Relaxed structures from a DFT study of a free-standing (110) film of 8 cation layers cut from zinc blende (F-43m) ZnO; indexed on a 4.5 × 4.5 × 4.5 Å cell, bare

They can include metastable forms, forms that only their symmetry keeps from distorting, and reference structures, such as a clean host or a free molecule. Many lattices were held, and may come from another functional. Learned potentials proposed many of the starting structures, and made any amorphous part.

A film (8 O and 8 Zn atoms), relaxed in r2SCAN+rVV10:
16
Lattice="3.2141 0 0 0 4.5455 0 0 0 25.3" pbc="T T F"
O 1.58 3.458 7.012
Zn 3.188 4.345 7.255
O 3.184 1.169 8.636
Zn 1.577 2.289 8.576
O 1.573 3.432 10.222
Zn 3.18 0.025 10.262
Zn 1.57 2.307 11.832
O 3.177 1.168 11.855
O 1.567 3.441 13.445
Zn 3.174 0.035 13.468
Zn 1.565 2.299 15.038
O 3.173 1.161 15.078
Zn 3.171 0.019 16.723
O 1.564 3.444 16.664
Zn 1.563 2.075 18.046
O 3.17 1.187 18.288
